Relaxed structures from a DFT study of As on Ga's site at the Ga core of the Frank partial of vacancy type in GaAs (F-43m)

They can include metastable forms and reference structures, such as a clean host or a free molecule. Learned potentials proposed many of the starting structures, and made any amorphous part.

The defect in the dipole's cell (As309Ga307), relaxed in r2SCAN:
616
Lattice="21.3215 -21.2769 -1.8854 20.0624 21.2769 1.9412 0 0 16.0337" pbc="T T T"
Ga 26.29 -11.03 0.031
As 26.293 -8.57 0.038
Ga 28.537 -7.595 0.016
As 33.075 -7.45 0.03
Ga 7.866 -6.648 0.042
Ga 35.283 -6.262 0.046
As 28.506 -5.183 0.038
Ga 24.011 -4.534 0.049
As 7.917 -4.178 0.031
Ga 30.559 -3.877 0.047
As 35.298 -3.74 0.038
Ga 10.279 -3.625 -0.031
Ga 3.36 -2.956 0.028
Ga 37.658 -2.854 0.045
Ga 29.561 -1.687 -0.016
Ga 26.38 -1.223 0.029
As 3.509 -0.471 0.04
As 37.774 -0.36 0.02
As 19.117 -18.341 0.083
Ga 21.501 -17.576 0.089
As 21.588 -15.113 0.07
Ga 23.943 -14.331 0.06
Ga 16.95 -14.104 0.074
As 23.972 -11.867 0.051
As 17.002 -11.64 0.068
Ga 19.348 -10.947 0.065
Ga 12.426 -10.42 0.076
As 19.38 -8.498 0.064
As 12.443 -7.963 0.089
Ga 21.702 -7.749 0.056
Ga 14.81 -7.4 0.059
As 21.71 -5.304 0.058
As 14.843 -4.967 0.062
Ga 17.187 -4.333 0.069
As 24.109 -2.1 0.052
As 17.238 -1.914 0.092
Ga 19.551 -1.175 0.072
Ga 12.699 -0.599 0.096
Ga 14.938 2.117 0.219
As 12.585 1.733 0.872
Ga 9.47 7.577 1.787
As 7.36 6.189 1.939
As 14.088 7.658 1.925
As 9.533 10.037 1.877
As 16.307 11.027 1.949
Ga 11.686 11.339 1.912
Ga 27.461 -14.283 2.036
As 27.476 -11.78 2.042
Ga 29.688 -10.612 2.017
As 29.765 -8.148 2.034
Ga 25.156 -7.748 2.045
Ga 31.902 -6.777 2.039
Ga 27.414 -4.34 2.045
As 31.905 -4.268 2.043
As 4.509 -3.837 2.03
Ga 6.898 -3.17 2.033
Ga 34.086 -2.94 2.038
As 7.179 -0.655 2.022
As 34.195 -0.33 1.98
Ga 4.822 0.318 2.019
Ga 38.978 0.455 2.041
Ga 32.03 0.92 1.958
As 22.922 1.177 2.035
Ga 25.204 1.979 1.995
As 4.971 2.821 2.009
As 32.182 3.427 1.99
Ga 7.375 3.61 2.017
Ga 34.555 4.024 2.01
As 25.268 4.377 2.018
As 18.524 4.524 2.046
Ga 27.623 4.89 2.013
Ga 20.81 5.305 2.027
As 34.656 6.509 2.006
As 27.722 7.329 2.014
As 20.836 7.744 1.994
Ga 30.102 7.834 2.007
Ga 23.149 8.483 1.997
Ga 16.333 8.586 1.964
As 30.121 10.296 1.999
As 23.184 10.925 1.982
Ga 25.525 11.599 1.987
Ga 18.612 11.867 1.964
As 25.564 14.047 1.976
As 18.641 14.322 1.952
Ga 20.98 15.105 1.964
As 21.052 17.564 1.955
As 22.687 -18.404 2.099
Ga 17.949 -17.492 2.087
As 25.121 -15.143 2.066
As 18.069 -15.013 2.077
Ga 20.429 -14.274 2.076
As 20.483 -11.81 2.067
As 13.532 -11.37 2.068
Ga 22.819 -11.036 2.057
Ga 15.887 -10.736 2.072
As 22.846 -8.576 2.057
As 15.915 -8.282 2.074
As 8.958 -7.579 2.053
Ga 18.262 -7.63 2.068
Ga 11.308 -6.974 2.062
As 25.158 -5.293 2.052
As 18.288 -5.193 2.073
As 11.323 -4.49 2.069
Ga 20.601 -4.456 2.064
Ga 13.73 -4.121 2.067
As 20.679 -2.019 2.066
As 27.752 -1.899 2.058
As 13.701 -1.725 2.076
Ga 22.985 -1.251 2.057
Ga 16.076 -1.079 2.083
As 16.237 1.313 2.094
Ga 18.5 2.094 2.063
Ga 13.986 5.264 2.129
As 11.563 4.749 2.538
As 12.732 1.496 3.387
As 10.845 6.889 3.664
Ga 29.713 -1.665 3.924
Ga 12.894 8.283 3.907
As 12.891 10.716 3.924
As 15.154 14.249 3.94
As 17.514 17.598 3.943
As 19.991 20.877 3.944
Ga 26.277 -11.032 4.046
As 26.284 -8.571 4.05
As 12.445 -7.951 4.042
Ga 28.515 -7.572 4.029
As 33.08 -7.463 4.043
As 28.495 -5.173 4.045
As 35.298 -3.743 4.045
Ga 3.36 -2.96 4.027
Ga 26.372 -1.17 4.047
As 3.514 -0.476 3.999
As 37.746 -0.355 4.047
Ga 1.178 0.398 3.993
As 30.857 0.432 3.987
Ga 35.4 0.507 4.026
Ga 15.025 2.111 4.03
As 8.551 2.614 4.046
As 35.633 3.043 4.021
Ga 3.753 3.656 3.994
Ga 31.123 4.359 4.03
As 21.892 4.455 4.043
Ga 24.193 5.201 4.046
Ga 17.42 5.348 4.049
As 31.182 6.852 4.01
Ga 33.551 7.439 4.014
As 24.259 7.628 4.003
As 17.432 7.78 3.989
Ga 26.601 8.269 3.984
Ga 19.728 8.588 4
As 26.639 10.702 3.984
As 19.746 11.035 3.976
Ga 29.015 11.237 3.996
Ga 15.132 11.772 3.952
Ga 22.072 11.799 3.983
As 22.121 14.254 3.971
Ga 24.475 14.966 3.982
Ga 17.471 15.129 3.954
Ga 19.881 18.4 3.954
As 19.118 -18.343 4.097
Ga 21.502 -17.581 4.104
As 21.586 -15.117 4.083
Ga 23.94 -14.336 4.074
Ga 16.95 -14.108 4.077
As 23.964 -11.871 4.064
As 17.003 -11.644 4.073
Ga 19.349 -10.948 4.071
Ga 12.433 -10.407 4.055
As 19.381 -8.498 4.07
Ga 21.704 -7.748 4.062
Ga 14.809 -7.38 4.083
Ga 7.859 -6.644 4.056
Ga 35.285 -6.266 4.056
As 21.711 -5.302 4.066
As 14.834 -4.942 4.094
Ga 24.01 -4.524 4.055
Ga 17.183 -4.33 4.078
As 7.901 -4.17 4.061
Ga 30.564 -3.903 4.053
Ga 37.654 -2.851 4.059
As 24.108 -2.087 4.066
As 17.236 -1.91 4.07
Ga 19.548 -1.168 4.061
Ga 12.704 -0.791 4.136
Ga 8.25 0.11 4.147
As 26.085 1.222 4.122
As 19.529 1.263 4.095
Ga 21.823 2.023 4.057
As 28.681 4.097 4.098
As 15.16 4.504 4.089
Ga 10.268 -3.649 4.175
Ga 11.021 3.094 4.252
As 28.459 1.715 4.578
As 10.351 -1.23 4.815
Ga 9.556 7.335 5.789
As 9.598 9.886 5.834
As 7.348 6.152 5.902
As 13.99 7.528 5.941
Ga 11.687 11.318 5.927
Ga 27.495 -14.304 6.048
As 27.491 -11.796 6.038
Ga 29.717 -10.655 5.959
As 29.777 -8.176 6.006
Ga 31.9 -6.775 6.041
Ga 27.409 -4.348 6.046
As 4.473 -3.853 6.04
As 27.756 -1.916 6.027
Ga 4.674 0.339 6.029
Ga 32.055 0.832 6.032
As 4.955 2.823 5.998
As 32.194 3.379 6.034
Ga 7.376 3.603 6.018
Ga 34.555 4.017 6.031
As 34.656 6.503 6.021
As 27.699 7.463 6.013
As 20.848 7.736 6.003
Ga 30.104 7.857 6.001
Ga 16.245 8.518 5.983
Ga 23.157 8.486 6.007
As 30.129 10.314 5.999
As 23.184 10.925 5.99
As 16.282 10.98 5.963
Ga 25.53 11.579 5.996
Ga 18.591 11.845 5.976
As 25.563 14.033 5.988
As 18.631 14.307 5.962
Ga 20.972 15.097 5.971
As 21.05 17.559 5.96
As 22.699 -18.404 6.112
Ga 17.951 -17.489 6.101
As 25.14 -15.143 6.075
As 18.066 -15.009 6.086
Ga 20.424 -14.273 6.084
As 20.48 -11.809 6.076
As 13.536 -11.324 6.074
Ga 22.814 -11.035 6.068
Ga 15.897 -10.735 6.077
As 22.843 -8.576 6.066
As 15.922 -8.291 6.076
Ga 25.151 -7.748 6.054
As 8.973 -7.585 6.057
Ga 18.265 -7.631 6.076
Ga 11.358 -7.101 6.074
As 25.153 -5.295 6.057
As 18.284 -5.197 6.08
As 11.409 -4.673 6.082
Ga 20.595 -4.461 6.07
As 31.905 -4.262 6.055
Ga 13.743 -4.017 6.101
Ga 6.84 -3.171 6.063
Ga 34.098 -2.953 6.051
As 20.644 -2.028 6.075
As 13.85 -1.573 6.143
Ga 22.954 -1.262 6.067
Ga 16.197 -1.035 6.091
As 6.929 -0.639 6.084
As 34.228 -0.353 6.074
Ga 38.984 0.452 6.057
As 22.819 1.164 6.1
As 16.035 1.367 6.139
Ga 18.364 2.111 6.088
As 25.291 4.37 6.055
As 18.492 4.536 6.076
Ga 13.891 5.079 6.075
Ga 27.62 5.071 6.072
Ga 20.79 5.296 6.052
Ga 25.053 1.963 6.158
As 12.102 3.436 6.386
Ga 28.548 1.856 7.174
As 10.382 -1.194 7.341
As 10.703 6.868 7.845
As 30.504 0.529 7.935
Ga 12.828 8.206 7.938
As 12.875 10.667 7.937
Ga 26.291 -11.03 8.046
Ga 28.54 -7.595 8.023
As 28.513 -5.184 8.038
As 7.917 -4.178 8.046
Ga 10.279 -3.625 7.984
Ga 3.36 -2.957 8.046
Ga 29.544 -1.681 7.983
Ga 26.366 -1.242 8.008
Ga 8.339 0.207 7.962
Ga 1.176 0.4 8.034
As 26.371 1.148 8.021
As 8.586 2.823 8.045
As 35.64 3.039 8.039
Ga 3.774 3.656 8.004
As 28.743 4.114 7.998
Ga 31.142 4.473 7.995
Ga 24.188 5.217 8.042
As 31.21 6.93 8.008
Ga 33.573 7.487 8.017
As 24.255 7.639 8.024
As 17.44 7.78 7.985
Ga 26.6 8.274 8.04
Ga 19.733 8.586 7.997
As 26.636 10.704 8.014
As 19.747 11.033 7.982
Ga 29.011 11.235 8.004
Ga 15.112 11.758 7.958
Ga 22.07 11.794 7.992
As 15.148 14.243 7.952
As 22.112 14.247 7.98
Ga 24.462 14.955 7.986
Ga 17.468 15.128 7.963
As 17.516 17.599 7.953
Ga 19.888 18.403 7.963
As 20.015 20.881 7.954
As 19.122 -18.343 8.105
Ga 21.504 -17.576 8.109
As 21.589 -15.113 8.087
Ga 23.944 -14.331 8.076
Ga 16.949 -14.103 8.089
As 23.972 -11.867 8.067
As 17.002 -11.638 8.085
Ga 19.348 -10.948 8.081
Ga 12.43 -10.411 8.091
As 26.294 -8.57 8.051
As 19.379 -8.498 8.08
As 12.445 -7.956 8.104
Ga 21.701 -7.751 8.071
As 33.075 -7.451 8.051
Ga 14.813 -7.396 8.076
Ga 7.868 -6.648 8.057
Ga 35.282 -6.262 8.069
As 21.706 -5.306 8.073
As 14.843 -4.964 8.079
Ga 24.006 -4.537 8.062
Ga 17.187 -4.332 8.087
Ga 30.561 -3.863 8.055
As 35.295 -3.738 8.067
Ga 37.655 -2.853 8.073
As 24.094 -2.103 8.065
As 17.234 -1.913 8.111
Ga 19.546 -1.174 8.094
Ga 12.699 -0.599 8.113
As 3.51 -0.471 8.058
As 37.761 -0.359 8.076
Ga 35.424 0.505 8.075
As 19.509 1.257 8.08
Ga 21.788 2.024 8.106
As 15.099 4.521 8.121
As 21.893 4.456 8.057
Ga 17.374 5.351 8.086
Ga 14.938 2.117 8.239
Ga 10.725 4.361 8.161
As 12.583 1.733 8.889
Ga 9.47 7.577 9.804
As 14.088 7.658 9.943
As 9.533 10.036 9.894
Ga 11.687 11.339 9.931
Ga 29.687 -10.61 10.032
As 29.761 -8.145 10.048
Ga 27.412 -4.37 10.046
As 4.512 -3.838 10.048
Ga 6.9 -3.171 10.049
As 27.727 -1.938 10.039
As 7.183 -0.656 10.038
As 34.058 -0.299 10.032
Ga 4.827 0.318 10.035
Ga 31.845 1.006 9.984
As 4.973 2.821 10.025
As 32.159 3.48 10.021
Ga 7.376 3.611 10.033
Ga 34.551 4.028 10.029
As 25.29 4.363 10.042
Ga 27.639 4.912 10.037
As 7.36 6.189 9.956
As 34.654 6.515 10.024
As 27.724 7.347 10.018
As 20.835 7.748 10.017
Ga 30.103 7.855 10.017
Ga 23.147 8.49 10.025
Ga 16.332 8.586 9.982
As 30.124 10.312 10.011
As 23.184 10.93 10.003
As 16.307 11.027 9.968
Ga 25.526 11.603 10.008
Ga 18.611 11.868 9.982
As 25.564 14.049 9.994
As 18.641 14.323 9.971
Ga 20.98 15.106 9.982
As 21.052 17.565 9.973
As 22.692 -18.405 10.116
Ga 17.947 -17.491 10.103
As 25.122 -15.142 10.083
As 18.067 -15.011 10.093
Ga 20.428 -14.275 10.092
Ga 27.461 -14.282 10.052
As 20.482 -11.811 10.084
As 27.475 -11.778 10.058
As 13.548 -11.34 10.085
Ga 22.818 -11.039 10.074
Ga 15.9 -10.719 10.089
As 22.843 -8.581 10.072
As 15.923 -8.269 10.091
Ga 25.153 -7.757 10.059
As 8.959 -7.575 10.07
Ga 18.269 -7.623 10.085
Ga 11.309 -6.971 10.079
Ga 31.896 -6.774 10.056
As 25.153 -5.306 10.062
As 18.293 -5.186 10.091
As 11.323 -4.488 10.087
Ga 20.606 -4.452 10.081
As 31.893 -4.264 10.059
Ga 13.73 -4.119 10.085
Ga 34.062 -2.926 10.056
As 20.682 -2.015 10.085
As 13.7 -1.724 10.095
Ga 22.988 -1.246 10.074
Ga 16.075 -1.079 10.104
Ga 38.985 0.452 10.073
As 22.977 1.182 10.071
As 16.227 1.314 10.124
Ga 25.29 1.958 10.057
Ga 18.485 2.097 10.104
As 18.52 4.526 10.071
Ga 13.984 5.264 10.147
Ga 20.805 5.311 10.058
As 11.561 4.749 10.556
As 12.722 1.495 11.405
As 10.844 6.89 11.681
Ga 12.893 8.284 11.925
As 12.89 10.716 11.943
Ga 28.515 -7.57 12.047
Ga 3.364 -2.96 12.044
Ga 29.542 -1.692 11.99
Ga 26.367 -1.229 12.049
As 3.525 -0.477 12.014
Ga 1.194 0.397 12.008
As 30.537 0.503 12.017
Ga 35.361 0.515 12.031
As 35.625 3.046 12.037
Ga 3.756 3.657 12.011
Ga 31.126 4.477 12.043
As 31.212 6.933 12.027
Ga 33.578 7.477 12.031
As 24.267 7.622 12.021
As 17.43 7.783 12.007
Ga 26.609 8.266 12.004
Ga 19.725 8.591 12.02
As 26.642 10.701 12.003
As 19.746 11.038 11.994
Ga 29.017 11.241 12.014
Ga 15.131 11.773 11.971
Ga 22.072 11.802 12.002
As 15.154 14.249 11.961
As 22.123 14.256 11.989
Ga 24.478 14.966 12
Ga 17.472 15.129 11.974
As 17.515 17.597 11.965
Ga 19.883 18.4 11.974
As 19.997 20.876 11.969
As 19.12 -18.343 12.108
Ga 21.504 -17.58 12.118
As 21.586 -15.116 12.099
Ga 23.941 -14.336 12.091
Ga 16.948 -14.107 12.095
As 23.964 -11.871 12.081
As 17.003 -11.642 12.09
Ga 26.277 -11.031 12.063
Ga 19.349 -10.949 12.089
Ga 12.438 -10.398 12.075
As 26.284 -8.571 12.066
As 19.382 -8.499 12.087
As 12.448 -7.944 12.061
Ga 21.704 -7.752 12.079
As 33.076 -7.459 12.06
Ga 14.813 -7.374 12.101
Ga 7.86 -6.645 12.075
Ga 35.279 -6.259 12.071
As 21.712 -5.307 12.082
As 28.499 -5.172 12.059
As 14.837 -4.937 12.112
Ga 24.013 -4.54 12.07
Ga 17.187 -4.326 12.097
As 7.901 -4.171 12.079
Ga 30.558 -3.871 12.064
As 35.287 -3.732 12.058
Ga 37.646 -2.846 12.074
As 24.101 -2.106 12.079
As 17.241 -1.907 12.088
Ga 19.554 -1.165 12.08
As 37.719 -0.35 12.059
As 26.389 1.153 12.071
As 19.551 1.265 12.118
Ga 21.852 2.02 12.077
Ga 15.011 2.111 12.053
As 8.548 2.615 12.063
As 28.736 4.11 12.061
As 15.156 4.504 12.108
As 21.905 4.455 12.06
Ga 24.213 5.192 12.067
Ga 17.415 5.351 12.069
Ga 10.268 -3.65 12.193
Ga 12.702 -0.792 12.154
Ga 8.251 0.11 12.165
Ga 11.015 3.095 12.271
As 10.35 -1.231 12.834
Ga 28.614 1.815 12.812
Ga 9.555 7.338 13.806
As 7.348 6.153 13.919
As 9.596 9.89 13.852
Ga 11.685 11.32 13.944
Ga 29.715 -10.652 13.978
As 29.772 -8.171 14.027
As 34.148 -0.334 14.048
Ga 4.677 0.34 14.047
Ga 31.948 0.869 14.02
As 4.955 2.824 14.016
As 32.162 3.409 14.029
Ga 7.375 3.604 14.036
Ga 34.537 4.019 14.041
Ga 27.669 5.055 14.045
As 34.653 6.507 14.037
As 13.988 7.528 13.958
As 27.711 7.451 14.03
As 20.85 7.737 14.017
Ga 30.109 7.875 14.029
Ga 16.243 8.519 14.001
Ga 23.161 8.485 14.019
As 30.133 10.328 14.022
As 23.186 10.924 14.006
As 16.282 10.98 13.98
Ga 25.534 11.575 14.015
Ga 18.591 11.845 13.993
As 25.564 14.03 14.007
As 18.633 14.306 13.979
Ga 20.974 15.097 13.989
As 21.054 17.558 13.977
As 22.699 -18.403 14.127
Ga 17.948 -17.489 14.108
As 25.139 -15.143 14.092
As 18.066 -15.009 14.102
Ga 20.424 -14.273 14.101
Ga 27.495 -14.303 14.066
As 20.48 -11.81 14.094
As 27.49 -11.794 14.056
As 13.537 -11.323 14.092
Ga 22.814 -11.036 14.085
Ga 15.898 -10.733 14.094
As 22.842 -8.578 14.084
As 15.924 -8.289 14.093
Ga 25.15 -7.752 14.073
As 8.973 -7.586 14.078
Ga 18.268 -7.628 14.093
Ga 11.357 -7.102 14.094
Ga 31.893 -6.771 14.057
As 25.153 -5.301 14.077
As 18.29 -5.193 14.097
As 11.409 -4.673 14.101
Ga 20.603 -4.458 14.087
Ga 27.412 -4.365 14.069
As 31.893 -4.257 14.069
Ga 13.743 -4.018 14.119
As 4.474 -3.853 14.057
Ga 6.84 -3.171 14.08
Ga 34.082 -2.945 14.065
As 20.66 -2.023 14.091
As 27.746 -1.936 14.06
Ga 22.973 -1.257 14.083
Ga 16.198 -1.035 14.108
As 6.931 -0.639 14.102
Ga 38.997 0.451 14.052
As 22.937 1.17 14.078
Ga 25.219 1.913 14.072
Ga 18.363 2.11 14.096
As 25.337 4.342 14.051
As 18.494 4.536 14.089
Ga 13.887 5.081 14.093
Ga 20.794 5.296 14.061
As 13.851 -1.573 14.161
As 16.034 1.367 14.153
As 12.099 3.437 14.403
Ga 28.628 1.82 15.292
As 10.381 -1.195 15.36
As 10.702 6.869 15.862
Ga 8.338 0.206 15.981
Ga 1.175 0.4 16.046
As 30.572 0.498 16.032
Ga 35.443 0.506 16.034
As 35.636 3.041 16.039
Ga 3.773 3.657 16.021
As 28.745 4.114 16.031
Ga 31.141 4.466 16.029
Ga 24.205 5.203 16.023
As 31.214 6.926 16.029
Ga 33.575 7.488 16.036
As 24.26 7.628 16.029
As 17.441 7.78 16
Ga 12.827 8.207 15.955
Ga 19.734 8.585 16.01
As 12.874 10.668 15.952
As 26.639 10.691 16.032
As 19.747 11.031 15.998
Ga 29.011 11.233 16.027
Ga 15.111 11.759 15.973
Ga 22.071 11.793 16.007
As 15.148 14.244 15.963
As 22.114 14.246 15.996
Ga 24.463 14.954 16.003
Ga 17.469 15.128 15.977
As 17.517 17.598 15.963
Ga 19.89 18.404 15.976
As 20.025 20.88 15.959
As 26.402 1.16 16.071
As 19.533 1.257 16.067
Ga 21.821 2.018 16.062
As 8.585 2.823 16.063
As 15.1 4.521 16.136
As 21.905 4.452 16.058
Ga 17.375 5.35 16.099
Ga 26.607 8.255 16.054
Ga 10.724 4.362 16.179
